Relaxed structures: Sr4N2FBr

In Sr4N2FBr, every Br atom was replaced by Cl or I. Each began in the structure of Sr4N2FBr, and the atoms and the lattice relaxed within its symmetry.

Sr4N2FBr (R-3m), relaxed in PBEsol (VASP):
{"group": "R-3m", "cell": {"a": 3.819, "c": 40.138}, "sites": [["Br", "3a", 0, 0, 0], ["F", "3b", 0, 0, 0.5], ["N", "6c", 0, 0, 0.2417], ["Sr", "6c", 0, 0, 0.1253], ["Sr", "6c", 0, 0, 0.3915]]}

Sr4N2FBr (R-3m), relaxed in r2SCAN (VASP):
{"group": "R-3m", "cell": {"a": 3.86, "c": 40.294}, "sites": [["Br", "3a", 0, 0, 0], ["F", "3b", 0, 0, 0.5], ["N", "6c", 0, 0, 0.2414], ["Sr", "6c", 0, 0, 0.1255], ["Sr", "6c", 0, 0, 0.3918]]}

Sr4N2FCl (R-3m), relaxed in PBEsol (VASP):
{"group": "R-3m", "cell": {"a": 3.798, "c": 39.28}, "sites": [["Cl", "3a", 0, 0, 0], ["F", "3b", 0, 0, 0.5], ["N", "6c", 0, 0, 0.2437], ["Sr", "6c", 0, 0, 0.1241], ["Sr", "6c", 0, 0, 0.3886]]}

Sr4N2FCl (R-3m), relaxed in r2SCAN (VASP):
{"group": "R-3m", "cell": {"a": 3.836, "c": 39.44}, "sites": [["Cl", "3a", 0, 0, 0], ["F", "3b", 0, 0, 0.5], ["N", "6c", 0, 0, 0.2434], ["Sr", "6c", 0, 0, 0.1244], ["Sr", "6c", 0, 0, 0.389]]}

Sr4N2FI (R-3m), relaxed in PBEsol (VASP):
{"group": "R-3m", "cell": {"a": 3.86, "c": 41.316}, "sites": [["F", "3b", 0, 0, 0.5], ["I", "3a", 0, 0, 0], ["N", "6c", 0, 0, 0.2389], ["Sr", "6c", 0, 0, 0.1268], ["Sr", "6c", 0, 0, 0.3954]]}

Sr4N2FI (R-3m), relaxed in r2SCAN (VASP):
{"group": "R-3m", "cell": {"a": 3.907, "c": 41.474}, "sites": [["F", "3b", 0, 0, 0.5], ["I", "3a", 0, 0, 0], ["N", "6c", 0, 0, 0.2384], ["Sr", "6c", 0, 0, 0.1272], ["Sr", "6c", 0, 0, 0.3959]]}

Sr4N2FI (R-3m), held on the lattice of Sr4N2FBr, relaxed in HSE06 (VASP):
{"group": "R-3m", "cell": {"a": 3.853, "c": 40.577}, "sites": [["F", "3b", 0, 0, 0.5], ["I", "3a", 0, 0, 0], ["N", "6c", 0, 0, 0.2386], ["Sr", "6c", 0, 0, 0.1272], ["Sr", "6c", 0, 0, 0.3956]]}

Sr4N2FI (R-3m), held on the lattice of Sr4N2FBr, relaxed in PBEsol (VASP):
{"group": "R-3m", "cell": {"a": 3.819, "c": 40.14}, "sites": [["F", "3b", 0, 0, 0.5], ["I", "3a", 0, 0, 0], ["N", "6c", 0, 0, 0.2385], ["Sr", "6c", 0, 0, 0.1278], ["Sr", "6c", 0, 0, 0.3953]]}

Sr4N2FI (R-3m), held on the lattice of Sr4N2FBr, relaxed in r2SCAN (VASP):
{"group": "R-3m", "cell": {"a": 3.86, "c": 40.295}, "sites": [["F", "3b", 0, 0, 0.5], ["I", "3a", 0, 0, 0], ["N", "6c", 0, 0, 0.238], ["Sr", "6c", 0, 0, 0.1281], ["Sr", "6c", 0, 0, 0.3958]]}
